Relaxed structures from a DFT study of these cases:
- W on Ga's site with added F near the interface of amorphous SiO2 on amorphous InGaZnO4 (model 2)
- W on Ga's site near the interface of amorphous SiO2 on amorphous InGaZnO4 (model 2)

They can include metastable forms and reference structures, such as a clean host or a free molecule. Learned potentials proposed many of the starting structures, and made any amorphous part.

A periodic cell (FGa19In20O150Si35WZn20, charge +1, net moment 1 μB), relaxed in r2SCAN:
246
Lattice="11 0 0 0 11 0 0 0 26.7144" pbc="T T T"
In 10.986 9.016 0.039
In 8.422 5.855 0.133
O 3.483 9.055 0.07
Zn 9.034 1.16 0.24
O 7.007 1.492 0.18
Zn 10.73 3.523 0.605
O 7.238 3.995 0.584
O 6.653 6.934 0.729
Zn 5.889 0.206 0.944
O 6.76 9.501 0.9
O 9.735 10.526 0.986
Ga 2.54 10.491 1.07
Zn 2.672 7.546 1.194
O 9.705 7.772 1.255
Zn 2.356 2.519 1.704
O 3.944 6.226 1.697
O 4.227 0.018 1.763
O 9.579 2.407 1.833
O 1.461 9.139 1.801
O 1.036 4.048 2.005
O 1.618 0.814 2.138
O 9.098 5.322 2.121
In 8.465 9.22 2.232
Zn 10.568 0.685 2.445
Zn 10.698 6.569 2.363
In 7.903 3.431 2.585
In 5.711 6.643 2.592
O 1.475 6.806 2.948
O 3.505 3.275 2.992
In 2.816 5.208 3.159
O 6.631 1.974 3.358
O 7.472 7.625 3.433
Ga 4.586 10.224 3.419
O 8.955 10.786 3.537
O 6.763 5.054 3.643
Ga 1.678 8.549 3.623
In 0.036 3.541 3.75
O 3.58 8.708 3.702
O 6.379 10.171 3.764
Ga 8.494 5.974 3.851
Zn 4.841 2.354 3.981
Zn 1.939 0.756 4.19
O 0.204 1.59 4.287
Ga 7.386 0.643 4.425
O 9.154 4.049 4.423
O 4.437 6.205 4.444
O 3.868 0.581 4.459
O 10.053 6.747 4.455
O 0.954 9.956 4.607
O 1.536 4.596 5.036
Zn 10.095 0.037 5.146
Zn 6.923 8.655 5.092
Ga 5.763 5.106 5.325
Ga 3.758 7.661 5.484
O 4.623 3.586 5.563
O 1.843 7.725 5.558
O 8.645 1.302 5.667
Ga 2.803 3.585 6.019
O 5.068 8.965 5.964
In 0.27 6.299 6.094
O 6.707 6.708 6.109
O 8.325 9.541 6.102
O 6.186 0.944 6.251
O 2.464 1.766 6.348
In 9.039 3.207 6.418
O 7.054 4.203 6.434
Ga 1.119 9.423 6.448
In 4.335 0.004 6.457
O 0.005 10.908 6.909
O 4.062 6.662 7.118
O 9.595 5.259 7.158
O 2.726 9.832 7.246
Zn 7.865 0.37 7.299
Zn 6.144 2.672 7.281
Ga 7.781 5.776 7.322
Ga 0.905 1.425 7.354
O 10.898 2.948 7.387
O 10.888 8.286 7.441
Zn 5.668 7.756 7.488
Ga 9.072 8.808 7.573
O 2.902 4.08 7.773
O 1.109 6.102 8.148
O 8.011 2.284 8.171
Ga 2.971 5.872 8.326
O 8.232 7.372 8.372
O 4.454 0.583 8.553
Zn 3.334 2.336 8.557
Zn 0.023 4.478 8.608
O 8.398 10.108 8.778
O 1.712 1.273 9.034
O 5.294 3.026 9.047
O 7.187 5.237 9.058
O 5.455 8.736 9.058
Ga 0.677 7.781 9.223
In 3.55 9.675 9.154
O 2.634 7.698 9.597
Ga 8.565 2.735 9.863
Ga 5.688 4.617 9.91
Ga 8.724 6.166 9.876
O 1.283 3.765 10.043
O 3.886 5.441 10.005
O 0.555 9.548 10.019
Zn 9.886 10.562 9.976
O 9.93 1.514 10.163
O 9.494 4.387 10.284
O 10.353 7.057 10.257
In 7.071 8.967 10.309
In 5.318 1.258 10.37
Ga 0.689 1.969 10.38
O 3.543 10.609 11.026
O 7.266 2.173 11.097
O 3.676 2.643 11.091
Ga 3.653 7.153 11.195
O 7.896 7.164 11.218
W 2.714 4.114 11.277
O 6.151 10.616 11.374
O 8.791 9.79 11.503
O 6.039 4.842 11.661
In 1.598 10.14 11.734
O 5.278 7.873 11.83
O 0.927 1.118 11.99
Zn 10.495 4.697 12.107
In 9.659 8.019 12.28
O 2.685 8.309 12.335
In 7.759 0.492 12.404
O 2.988 5.728 12.353
O 1.303 3.831 12.476
In 6.679 6.483 12.841
In 4.445 9.686 12.754
Zn 6.55 3.435 12.873
O 10.751 6.396 12.922
Zn 1.404 7.182 13.33
O 0.352 9.166 13.383
F 4.539 3.676 13.483
O 6.388 1.681 13.61
In 0.677 2.185 13.742
O 10.007 3.447 13.7
O 7.817 4.816 13.733
O 9.202 0.71 13.788
O 2.532 10.576 13.767
O 8.171 7.721 13.873
O 5.6 10.358 14.285
In 3.447 5.125 14.377
O 5.243 6.419 14.454
Si 1.252 9.973 14.515
Si 8.921 4.128 14.714
O 2.202 3.115 14.827
Si 5.724 0.856 14.858
O 0.314 0.235 15.042
O 2.196 6.61 15.143
Si 9.641 0.057 15.168
O 4.31 1.491 15.348
Si 8.223 8.198 15.424
O 9.079 9.576 15.437
O 8.041 3.075 15.573
O 9.755 4.975 15.842
Si 5.36 7.331 15.811
O 4.075 8.316 15.846
O 1.53 9.046 15.803
Si 3.273 2.564 15.896
O 6.672 8.238 15.912
O 6.696 0.94 16.174
O 4.058 4.027 16.215
Si 2.554 7.852 16.165
O 9.31 0.949 16.462
O 8.919 7.265 16.533
Si 7.973 1.839 16.604
O 5.231 6.251 17.029
O 2.518 2.036 17.186
Si 9.381 5.858 17.159
Si 4.757 4.789 17.506
O 2.467 7.521 17.725
O 5.953 3.878 18.011
O 8.24 5.09 18.016
O 8 2.397 18.118
O 10.563 6.179 18.217
O 0.505 0.793 18.343
Si 1.781 1.793 18.583
Si 7.448 3.825 18.633
O 3.642 4.852 18.647
O 1.27 3.187 19.216
Si 2.539 7.905 19.302
O 9.832 9.74 19.305
O 2.986 9.432 19.547
Si 10.757 0.063 19.587
O 2.869 1.077 19.551
Si 10.829 6.538 19.787
O 1.092 7.537 19.896
O 3.609 7.002 20.09
O 7.426 3.863 20.241
Si 3.774 5.407 20.175
O 9.821 1.129 20.382
Si 2.563 10.736 20.414
O 9.64 7.399 20.493
Si 1.206 3.946 20.65
O 0.093 5.128 20.562
O 0.967 10.652 20.6
O 5.234 5.166 20.747
Si 9.254 8.966 20.655
O 2.626 4.65 21.008
O 7.662 9.037 20.998
Si 6.471 4.412 21.434
Si 9.337 0.578 21.835
O 0.953 2.796 21.761
O 3.254 10.875 21.847
O 7.717 0.527 21.931
O 9.806 9.973 21.864
Si 7.176 10.004 22.236
O 5.854 3.176 22.273
O 7.247 5.464 22.349
O 5.582 9.878 22.284
O 9.999 1.501 22.977
Si 4.364 10.665 22.985
Si 0.432 2.241 23.18
O 9.57 4.982 23.422
O 8.774 7.402 23.385
O 4.952 1.052 23.572
Si 8.218 5.881 23.569
Si 5.33 2.613 23.674
O 7.778 9.723 23.723
O 1.363 1.206 24.032
O 3.956 3.344 24.203
O 0.447 3.474 24.208
O 3.733 9.829 24.21
O 0.916 5.991 24.273
Si 8.827 8.673 24.388
Si 10.748 4.885 24.498
O 6.486 2.893 24.788
O 3.222 7.289 24.795
O 10.27 9.181 24.831
O 7.548 5.661 24.993
Si 3.954 8.655 25.294
Si 2.038 6.347 25.383
O 5.555 8.403 25.407
Si 1.19 1.258 25.655
Si 3.459 3.508 25.73
O 8.125 8.209 25.806
O 2.721 4.931 25.926
O 10.222 4.908 26.055
O 10.78 1.838 26.205
O 2.385 2.332 26.26
O 1.496 10.792 26.258
Si 6.38 2.957 26.407
Si 6.685 8.278 26.53
O 1.292 7.14 26.581
O 4.76 3.184 26.694

A periodic cell (FGa19In20O150Si35WZn20, charge -1, net moment 1 μB), relaxed in r2SCAN:
246
Lattice="11 0 0 0 11 0 0 0 26.7144" pbc="T T T"
In 0.007 9.014 0.039
O 3.454 9.054 0.056
Zn 9.032 1.131 0.226
O 7.029 1.511 0.16
In 8.418 5.912 0.157
Zn 10.696 3.522 0.606
O 7.214 4.034 0.563
O 6.65 7.026 0.727
O 6.796 9.61 0.927
O 9.76 10.507 0.983
Ga 2.562 10.499 1.073
Zn 2.664 7.545 1.203
O 9.702 7.728 1.206
Zn 6.061 0.394 1.368
Zn 2.332 2.511 1.714
O 3.939 6.216 1.669
O 9.542 2.383 1.792
O 1.457 9.142 1.787
O 4.246 10.99 1.78
O 1.01 4.023 1.998
O 1.618 0.806 2.131
O 9.078 5.298 2.11
In 8.48 9.178 2.234
Zn 10.556 0.681 2.444
Zn 10.674 6.535 2.377
In 7.871 3.4 2.556
In 5.699 6.631 2.583
O 3.57 3.29 2.885
O 1.466 6.793 2.905
In 2.816 5.192 3.145
O 6.576 1.815 3.167
O 7.471 7.586 3.429
Ga 4.539 10.171 3.429
O 8.919 10.762 3.522
O 6.728 5.005 3.617
Ga 1.642 8.526 3.619
O 3.544 8.659 3.689
In 0.019 3.544 3.773
O 6.343 10.127 3.751
Zn 4.809 2.304 3.941
Ga 8.471 5.927 3.858
Zn 1.906 0.74 4.217
O 0.16 1.568 4.245
Ga 7.344 0.599 4.43
O 9.097 4.013 4.4
O 4.42 6.178 4.433
O 10.045 6.707 4.425
O 3.844 0.552 4.452
O 0.916 9.938 4.595
O 1.545 4.577 5.003
Zn 10.061 0.012 5.136
Zn 6.909 8.61 5.092
Ga 5.737 5.069 5.313
O 4.606 3.533 5.511
Ga 3.73 7.628 5.478
O 1.816 7.705 5.537
O 8.618 1.296 5.637
O 5.048 8.931 5.946
Ga 2.79 3.55 5.993
In 0.25 6.274 6.095
O 6.688 6.68 6.097
O 8.31 9.522 6.088
O 6.176 0.925 6.197
O 2.402 1.737 6.289
In 9.012 3.191 6.42
O 7.013 4.174 6.44
Ga 1.092 9.4 6.444
In 4.328 10.967 6.447
O 10.971 10.887 6.9
O 4.039 6.633 7.107
O 9.563 5.235 7.15
O 2.702 9.808 7.229
Zn 7.848 0.355 7.289
Ga 0.879 1.401 7.348
Zn 6.117 2.638 7.301
Ga 7.752 5.754 7.326
O 10.872 2.924 7.389
O 10.872 8.259 7.442
Zn 5.638 7.732 7.49
Ga 9.056 8.79 7.567
O 2.907 4.043 7.744
O 7.989 2.257 8.172
O 1.096 6.074 8.159
Ga 2.955 5.833 8.317
O 8.213 7.356 8.374
O 4.452 0.567 8.526
Zn 3.332 2.304 8.534
Zn 10.999 4.457 8.612
O 8.387 10.096 8.768
O 1.715 1.235 9.016
O 5.265 3.005 9.074
O 7.185 5.208 9.069
O 5.432 8.719 9.059
In 3.523 9.666 9.147
Ga 0.675 7.761 9.23
O 2.626 7.683 9.608
Ga 8.561 2.722 9.861
Ga 5.676 4.604 9.921
Ga 8.717 6.156 9.875
O 1.288 3.716 10.013
O 3.86 5.419 9.999
O 0.56 9.534 10.024
Zn 9.889 10.539 9.953
O 9.925 1.493 10.159
O 9.495 4.377 10.286
O 10.352 7.038 10.274
In 7.063 8.959 10.3
In 5.288 1.227 10.39
Ga 0.688 1.941 10.361
O 3.55 10.621 11.03
O 7.284 2.184 11.127
O 3.69 2.677 11.23
Ga 3.651 7.157 11.193
O 7.898 7.153 11.23
W 2.698 4.124 11.261
O 6.163 10.595 11.411
O 8.81 9.785 11.502
O 6.022 4.835 11.677
In 1.604 10.13 11.742
O 5.276 7.862 11.844
O 0.941 1.116 11.988
Zn 10.473 4.721 12.091
In 9.661 8.017 12.275
In 7.799 0.492 12.388
O 3.029 5.716 12.366
O 2.686 8.306 12.352
O 1.258 3.879 12.454
In 4.475 9.694 12.75
Zn 6.589 3.407 12.85
In 6.677 6.479 12.844
O 10.738 6.401 12.963
Zn 1.399 7.188 13.335
O 0.367 9.169 13.426
O 6.428 1.65 13.637
In 0.699 2.216 13.711
O 10.01 3.447 13.724
F 4.723 3.704 13.691
O 7.831 4.826 13.745
O 9.226 0.711 13.804
O 2.55 10.588 13.786
O 8.167 7.743 13.896
O 5.574 10.342 14.345
In 3.487 5.153 14.363
O 5.265 6.465 14.489
Si 1.274 9.987 14.538
Si 8.927 4.134 14.723
O 2.258 3.134 14.779
Si 5.745 0.844 14.88
O 0.336 0.242 15.078
Si 9.668 0.071 15.184
O 2.224 6.628 15.162
O 4.347 1.503 15.399
Si 8.237 8.22 15.439
O 9.091 9.597 15.479
O 8.039 3.096 15.6
Si 5.385 7.357 15.85
O 1.559 9.071 15.84
Si 3.298 2.591 15.88
O 9.766 4.973 15.862
O 4.098 8.335 15.923
O 6.699 8.259 15.974
O 6.718 0.935 16.204
Si 2.57 7.863 16.184
O 4.044 4.055 16.255
O 9.331 0.973 16.477
O 8.946 7.279 16.543
Si 7.987 1.849 16.613
O 5.262 6.266 17.066
O 2.49 2.072 17.152
Si 9.391 5.869 17.162
Si 4.765 4.807 17.523
O 2.459 7.51 17.746
O 5.955 3.889 18.039
O 8.246 5.111 18.029
O 8.011 2.413 18.133
O 10.572 6.183 18.229
O 0.511 0.811 18.332
Si 1.786 1.815 18.556
Si 7.456 3.841 18.639
O 3.656 4.875 18.674
O 1.283 3.202 19.216
Si 2.538 7.913 19.311
O 9.847 9.751 19.297
O 2.88 1.089 19.514
O 2.991 9.442 19.541
Si 10.767 0.08 19.573
Si 10.836 6.549 19.794
O 1.091 7.556 19.916
O 3.602 7.021 20.123
O 7.439 3.892 20.25
Si 3.782 5.426 20.198
O 9.828 1.147 20.361
Si 2.575 10.758 20.394
O 9.644 7.413 20.494
O 0.107 5.14 20.569
Si 9.262 8.982 20.647
O 0.98 10.676 20.588
Si 1.217 3.953 20.653
O 5.243 5.198 20.772
O 2.635 4.656 21.024
O 7.67 9.055 20.984
Si 6.483 4.433 21.446
Si 9.335 0.601 21.813
O 0.956 2.796 21.751
O 9.814 10 21.845
O 3.276 10.903 21.82
O 7.714 0.549 21.883
Si 7.181 10.028 22.22
O 5.861 3.184 22.261
O 5.589 9.884 22.27
O 7.255 5.48 22.366
O 9.986 1.526 22.955
Si 4.371 10.674 22.975
Si 0.425 2.253 23.176
O 9.588 5.043 23.416
O 8.748 7.453 23.379
O 4.972 1.058 23.549
Si 8.226 5.922 23.582
Si 5.341 2.621 23.667
O 7.804 9.784 23.699
O 1.352 1.212 24.015
O 3.962 3.344 24.181
O 0.435 3.494 24.185
O 3.717 9.833 24.178
O 0.947 5.997 24.253
Si 8.826 8.72 24.392
Si 10.759 4.913 24.5
O 6.503 2.91 24.765
O 3.262 7.298 24.776
O 10.285 9.192 24.818
O 7.566 5.706 25.005
Si 3.96 8.682 25.293
Si 2.07 6.358 25.365
O 5.566 8.495 25.415
Si 1.192 1.262 25.647
Si 3.467 3.506 25.715
O 8.111 8.299 25.803
O 2.746 4.939 25.896
O 10.225 4.927 26.046
O 10.774 1.839 26.174
O 2.38 2.344 26.226
O 1.515 10.804 26.246
Si 6.395 2.961 26.391
O 1.311 7.15 26.549
Si 6.684 8.396 26.56
O 4.77 3.176 26.659

A periodic cell (FGa19In20O150Si35WZn20, net moment 2 μB), relaxed in r2SCAN:
246
Lattice="11 0 0 0 11 0 0 0 26.7144" pbc="T T T"
In 10.982 9.01 0.038
In 8.426 5.868 0.147
O 3.471 9.052 0.058
Zn 9.03 1.149 0.237
O 7.003 1.491 0.159
Zn 10.717 3.516 0.61
O 7.233 4 0.574
O 6.647 6.945 0.719
O 6.76 9.515 0.894
Zn 5.902 0.23 0.99
O 9.733 10.515 0.98
Ga 2.534 10.489 1.068
Zn 2.662 7.543 1.196
O 9.693 7.752 1.235
Zn 2.342 2.512 1.716
O 3.94 6.223 1.682
O 4.222 0.009 1.759
O 9.556 2.392 1.808
O 1.45 9.135 1.79
O 1.024 4.033 2.004
O 1.611 0.807 2.132
O 9.09 5.31 2.12
In 8.459 9.21 2.234
Zn 10.682 6.566 2.379
Zn 10.555 0.685 2.45
In 7.893 3.421 2.583
In 5.703 6.642 2.59
O 3.532 3.284 2.947
O 1.471 6.803 2.928
In 2.817 5.205 3.155
O 6.618 1.946 3.324
O 7.469 7.615 3.426
Ga 4.576 10.213 3.418
O 8.944 10.782 3.53
O 6.749 5.044 3.636
Ga 1.668 8.542 3.621
O 3.57 8.698 3.687
In 0.035 3.549 3.771
O 6.372 10.159 3.753
Ga 8.482 5.96 3.857
Zn 4.833 2.345 3.969
Zn 1.926 0.751 4.203
O 0.186 1.583 4.268
O 3.861 0.576 4.45
Ga 7.37 0.636 4.428
O 9.134 4.041 4.418
O 4.43 6.199 4.437
O 10.047 6.738 4.441
O 0.94 9.952 4.6
O 1.542 4.595 5.024
Zn 10.079 0.024 5.146
Zn 6.919 8.643 5.091
Ga 5.753 5.097 5.323
O 4.615 3.573 5.546
O 1.835 7.722 5.544
Ga 3.749 7.654 5.48
O 8.638 1.299 5.663
Ga 2.797 3.575 6.011
O 5.063 8.955 5.953
In 0.26 6.296 6.096
O 6.703 6.701 6.104
O 8.327 9.533 6.092
O 6.184 0.938 6.236
O 2.44 1.756 6.321
In 9.026 3.203 6.422
O 7.037 4.195 6.44
Ga 1.111 9.417 6.446
In 4.333 10.994 6.451
O 10.995 10.9 6.907
O 4.055 6.653 7.111
O 9.582 5.252 7.159
O 2.72 9.823 7.236
Zn 7.857 0.367 7.3
Zn 6.133 2.662 7.294
Ga 7.769 5.77 7.328
Ga 0.896 1.418 7.351
O 10.89 2.941 7.385
O 10.885 8.276 7.44
Zn 5.657 7.751 7.488
Ga 9.068 8.803 7.571
O 2.903 4.067 7.764
O 8.002 2.279 8.177
O 1.106 6.095 8.152
Ga 2.967 5.86 8.321
O 8.226 7.369 8.377
O 4.454 0.58 8.543
Zn 3.336 2.324 8.544
Zn 0.017 4.471 8.607
O 8.397 10.107 8.773
O 1.717 1.259 9.026
O 5.279 3.02 9.063
O 7.186 5.23 9.066
O 5.448 8.733 9.057
Ga 0.679 7.776 9.228
In 3.541 9.674 9.151
O 2.634 7.694 9.603
Ga 8.565 2.733 9.866
Ga 5.684 4.614 9.918
Ga 8.724 6.165 9.879
O 1.284 3.744 10.027
O 3.872 5.433 10.004
O 0.561 9.545 10.021
Zn 9.892 10.555 9.965
O 9.931 1.508 10.162
O 9.494 4.386 10.29
O 10.357 7.051 10.268
In 7.072 8.965 10.303
In 5.305 1.245 10.382
Ga 0.691 1.959 10.372
O 3.549 10.617 11.03
O 7.275 2.18 11.114
O 3.689 2.663 11.171
Ga 3.653 7.155 11.196
O 7.9 7.162 11.227
W 2.707 4.121 11.267
O 6.159 10.606 11.392
O 8.805 9.79 11.501
O 6.031 4.841 11.672
In 1.604 10.136 11.739
O 5.278 7.868 11.836
O 0.937 1.119 11.989
Zn 10.484 4.711 12.101
In 9.662 8.021 12.281
O 2.686 8.308 12.344
In 7.782 0.493 12.396
O 3.014 5.72 12.364
O 1.277 3.858 12.462
In 6.68 6.483 12.844
In 4.464 9.691 12.75
Zn 6.572 3.422 12.865
O 10.745 6.401 12.946
Zn 1.403 7.186 13.335
O 0.362 9.17 13.406
O 6.411 1.663 13.624
F 4.646 3.69 13.606
In 0.69 2.204 13.726
O 10.008 3.447 13.712
O 7.825 4.823 13.741
O 9.216 0.709 13.796
O 2.544 10.583 13.776
O 8.169 7.736 13.887
O 5.587 10.348 14.317
In 3.471 5.144 14.373
O 5.257 6.449 14.474
Si 1.266 9.983 14.527
Si 8.924 4.13 14.719
O 2.233 3.124 14.8
Si 5.737 0.848 14.87
O 0.329 0.242 15.059
Si 9.659 0.065 15.177
O 2.212 6.623 15.156
O 4.332 1.497 15.377
Si 8.233 8.211 15.435
O 9.091 9.587 15.463
O 8.039 3.085 15.587
Si 5.375 7.348 15.835
O 1.547 9.063 15.824
Si 3.287 2.578 15.887
O 9.762 4.972 15.854
O 4.089 8.329 15.892
O 6.689 8.252 15.949
O 6.711 0.934 16.189
O 4.05 4.042 16.237
Si 2.564 7.861 16.178
O 9.324 0.963 16.469
O 8.934 7.27 16.539
Si 7.981 1.843 16.608
O 5.248 6.26 17.049
O 2.502 2.053 17.167
Si 9.387 5.862 17.161
Si 4.761 4.799 17.515
O 2.461 7.518 17.739
O 5.954 3.884 18.024
O 8.245 5.098 18.026
O 8.005 2.403 18.125
O 10.57 6.179 18.223
O 0.506 0.801 18.338
Si 1.782 1.803 18.567
Si 7.452 3.831 18.636
O 3.649 4.863 18.661
O 1.275 3.193 19.214
Si 2.537 7.908 19.31
O 9.841 9.742 19.3
O 2.873 1.082 19.531
Si 10.761 0.07 19.579
O 2.987 9.436 19.551
Si 10.832 6.54 19.791
O 1.091 7.543 19.91
O 3.604 7.01 20.109
O 7.429 3.871 20.245
Si 3.776 5.415 20.187
O 9.819 1.133 20.371
Si 2.567 10.748 20.406
O 9.64 7.402 20.491
Si 1.21 3.946 20.65
O 0.098 5.13 20.566
Si 9.257 8.97 20.648
O 0.971 10.666 20.596
O 5.236 5.178 20.761
O 2.628 4.65 21.016
O 7.664 9.043 20.985
Si 6.473 4.414 21.439
Si 9.335 0.584 21.824
O 0.954 2.79 21.752
O 3.262 10.895 21.835
O 7.715 0.532 21.913
O 9.807 9.98 21.854
Si 7.176 10.009 22.225
O 5.85 3.171 22.264
O 5.582 9.881 22.27
O 7.246 5.461 22.359
O 9.993 1.508 22.965
Si 4.366 10.667 22.979
Si 0.43 2.24 23.174
O 9.575 4.992 23.417
O 8.765 7.411 23.376
O 4.962 1.049 23.569
Si 8.221 5.886 23.575
Si 5.33 2.614 23.67
O 7.783 9.734 23.708
O 1.358 1.202 24.021
O 3.953 3.339 24.191
O 0.448 3.478 24.194
O 3.727 9.824 24.191
O 0.92 5.99 24.261
Si 8.824 8.681 24.383
Si 10.75 4.886 24.497
O 6.489 2.903 24.776
O 3.227 7.288 24.778
O 10.27 9.178 24.822
O 7.559 5.671 25
Si 3.95 8.656 25.287
Si 2.042 6.347 25.372
O 5.552 8.415 25.397
Si 1.187 1.255 25.649
Si 3.456 3.504 25.722
O 8.116 8.228 25.795
O 2.724 4.93 25.909
O 10.224 4.905 26.05
O 10.774 1.836 26.186
O 2.381 2.33 26.243
O 1.496 10.791 26.247
Si 6.382 2.959 26.398
Si 6.679 8.292 26.528
O 1.294 7.142 26.564
O 4.76 3.181 26.676

A periodic cell (FGa19In20O150Si35WZn20, net moment 2 μB), relaxed in r2SCAN:
246
Lattice="11 0 0 0 11 0 0 0 26.7144" pbc="T T T"
In 10.984 9.014 0.046
O 3.478 9.048 0.079
Zn 9.03 1.153 0.243
O 7.001 1.49 0.158
In 8.427 5.861 0.151
Zn 10.721 3.518 0.619
O 7.235 3.998 0.578
O 6.658 6.944 0.731
O 6.766 9.515 0.901
Zn 5.904 0.228 0.99
O 9.737 10.52 0.985
Ga 2.536 10.493 1.081
Zn 2.662 7.542 1.211
O 9.697 7.759 1.244
Zn 2.347 2.516 1.732
O 3.947 6.226 1.694
O 4.226 0.014 1.765
O 9.553 2.394 1.805
O 1.45 9.14 1.801
O 1.028 4.038 2.012
O 1.617 0.811 2.143
O 9.095 5.314 2.124
In 8.464 9.216 2.244
Zn 10.688 6.573 2.386
Zn 10.561 0.694 2.453
In 7.899 3.426 2.591
In 5.708 6.649 2.6
O 1.478 6.809 2.938
O 3.537 3.291 2.961
In 2.825 5.211 3.171
O 6.623 1.954 3.332
O 7.474 7.62 3.436
Ga 4.582 10.217 3.424
O 8.949 10.788 3.536
O 6.754 5.05 3.644
Ga 1.675 8.552 3.631
O 3.577 8.701 3.693
In 0.047 3.563 3.785
O 6.378 10.162 3.759
Ga 8.489 5.966 3.862
Zn 4.839 2.351 3.981
Zn 1.931 0.772 4.229
O 0.181 1.593 4.262
Ga 7.375 0.642 4.433
O 9.143 4.051 4.424
O 10.056 6.743 4.445
O 3.873 0.581 4.455
O 4.436 6.204 4.451
O 0.948 9.963 4.61
O 1.555 4.603 5.042
Zn 10.087 0.039 5.149
Zn 6.918 8.651 5.1
Ga 5.76 5.103 5.332
Ga 3.752 7.655 5.495
O 4.623 3.576 5.566
O 1.842 7.731 5.551
O 8.646 1.314 5.662
Ga 2.804 3.574 6.036
O 5.062 8.96 5.966
In 0.271 6.302 6.102
O 6.707 6.712 6.113
O 8.33 9.543 6.095
O 6.192 0.939 6.235
O 2.416 1.755 6.284
In 9.038 3.217 6.428
O 7.051 4.208 6.443
In 4.333 0.006 6.458
Ga 1.115 9.43 6.453
O 10.996 10.913 6.915
O 4.057 6.644 7.127
O 9.592 5.27 7.168
O 2.723 9.83 7.246
Zn 7.871 0.379 7.296
Zn 6.141 2.669 7.277
Ga 7.78 5.785 7.331
Ga 0.901 1.432 7.356
O 10.902 2.963 7.391
O 10.892 8.281 7.439
Zn 5.655 7.75 7.497
Ga 9.08 8.813 7.567
O 2.904 4.059 7.793
O 8.017 2.284 8.172
O 1.121 6.102 8.158
Ga 2.982 5.854 8.358
O 8.23 7.39 8.387
O 4.452 0.586 8.543
Zn 3.35 2.355 8.638
Zn 0.048 4.479 8.622
O 8.415 10.121 8.772
O 1.712 1.291 9.029
O 5.335 3.024 9.057
O 7.208 5.238 9.07
O 5.455 8.729 9.069
Ga 0.691 7.777 9.225
In 3.55 9.672 9.155
O 2.647 7.682 9.61
Ga 8.591 2.737 9.853
Ga 5.697 4.625 9.91
Ga 8.74 6.165 9.881
O 3.908 5.418 10.037
O 0.582 9.551 10.006
Zn 9.918 10.571 9.959
O 9.959 1.522 10.138
O 1.3 3.807 10.097
O 9.514 4.387 10.298
O 10.363 7.066 10.268
In 7.11 8.968 10.27
In 5.329 1.241 10.365
Ga 0.709 1.995 10.385
O 3.608 2.556 10.964
O 3.553 10.615 11.03
O 7.316 2.173 11.12
Ga 3.639 7.152 11.207
O 7.901 7.165 11.221
W 2.746 4.072 11.351
O 6.168 10.596 11.372
O 8.823 9.794 11.496
O 6.067 4.828 11.673
In 1.603 10.155 11.732
O 5.266 7.846 11.866
O 0.9 1.119 11.996
Zn 10.535 4.685 12.104
In 9.668 8.011 12.271
O 2.688 8.345 12.349
In 7.766 0.466 12.401
O 2.891 5.783 12.353
O 1.333 3.808 12.55
In 4.46 9.685 12.739
Zn 6.683 3.41 12.772
In 6.681 6.479 12.838
O 10.74 6.381 12.941
F 4.197 3.697 13.142
Zn 1.403 7.177 13.292
O 0.341 9.168 13.391
O 6.369 1.731 13.595
O 10.014 3.421 13.708
O 7.834 4.804 13.749
In 0.687 2.159 13.767
O 2.505 10.614 13.784
O 9.134 0.695 13.851
O 8.176 7.704 13.875
O 5.602 10.391 14.273
In 3.39 5.128 14.364
O 5.229 6.357 14.463
Si 1.234 9.978 14.517
Si 8.943 4.117 14.721
Si 5.716 0.891 14.832
O 2.144 3.128 14.924
O 0.282 0.224 15.066
Si 9.616 0.03 15.205
O 2.159 6.607 15.159
O 4.293 1.531 15.291
Si 8.211 8.173 15.424
O 9.081 9.538 15.472
O 8.08 3.07 15.607
O 9.78 4.972 15.846
Si 5.346 7.31 15.792
O 4.064 8.299 15.814
O 1.526 9.059 15.812
Si 3.275 2.575 15.916
O 6.65 8.23 15.88
O 6.662 0.974 16.168
O 4.093 4.034 16.183
Si 2.54 7.855 16.155
O 9.275 0.897 16.515
Si 7.962 1.827 16.619
O 8.869 7.232 16.552
O 5.235 6.266 17.043
Si 9.391 5.843 17.162
O 2.618 2.028 17.25
Si 4.77 4.795 17.491
O 2.476 7.538 17.722
O 5.966 3.893 18.01
O 8.282 5.054 18.042
O 7.975 2.369 18.141
O 10.577 6.196 18.21
O 0.544 0.794 18.345
Si 1.816 1.795 18.609
Si 7.454 3.809 18.646
O 3.648 4.843 18.631
O 1.28 3.191 19.217
Si 2.55 7.912 19.296
O 9.842 9.746 19.293
Si 10.773 0.064 19.576
O 2.879 1.086 19.608
O 3.001 9.436 19.557
Si 10.84 6.547 19.78
O 1.105 7.543 19.897
O 3.621 7.001 20.073
Si 3.783 5.406 20.157
O 7.426 3.852 20.253
O 9.838 1.135 20.366
Si 2.568 10.728 20.438
O 9.65 7.408 20.485
Si 1.213 3.952 20.65
O 0.101 5.136 20.554
Si 9.26 8.974 20.645
O 0.97 10.638 20.6
O 5.242 5.169 20.733
O 2.635 4.657 20.998
O 7.668 9.046 20.986
Si 6.469 4.412 21.439
Si 9.344 0.588 21.819
O 0.961 2.803 21.759
O 7.724 0.536 21.906
O 9.811 9.983 21.85
O 3.247 10.85 21.874
Si 7.185 10.014 22.228
O 5.836 3.179 22.269
O 5.591 9.886 22.282
O 7.243 5.46 22.358
O 10 1.512 22.96
Si 4.373 10.66 23.001
Si 0.435 2.246 23.179
O 9.575 4.999 23.419
O 8.757 7.415 23.375
O 4.959 1.054 23.57
Si 8.218 5.889 23.576
Si 5.324 2.619 23.677
O 7.796 9.744 23.711
O 1.361 1.208 24.027
O 3.947 3.342 24.2
O 0.447 3.483 24.198
O 3.747 9.829 24.225
O 0.92 5.995 24.27
Si 8.829 8.681 24.387
Si 10.748 4.891 24.502
O 6.485 2.908 24.779
O 3.226 7.29 24.791
O 10.278 9.171 24.825
O 7.558 5.672 25.001
Si 3.957 8.651 25.31
Si 2.041 6.35 25.384
O 5.558 8.402 25.411
Si 1.19 1.257 25.656
Si 3.454 3.507 25.732
O 8.121 8.23 25.798
O 2.722 4.933 25.919
O 10.223 4.906 26.055
O 10.777 1.838 26.19
O 2.382 2.333 26.252
O 1.503 10.793 26.254
Si 6.382 2.96 26.403
Si 6.688 8.29 26.538
O 1.294 7.144 26.577
O 4.76 3.184 26.683
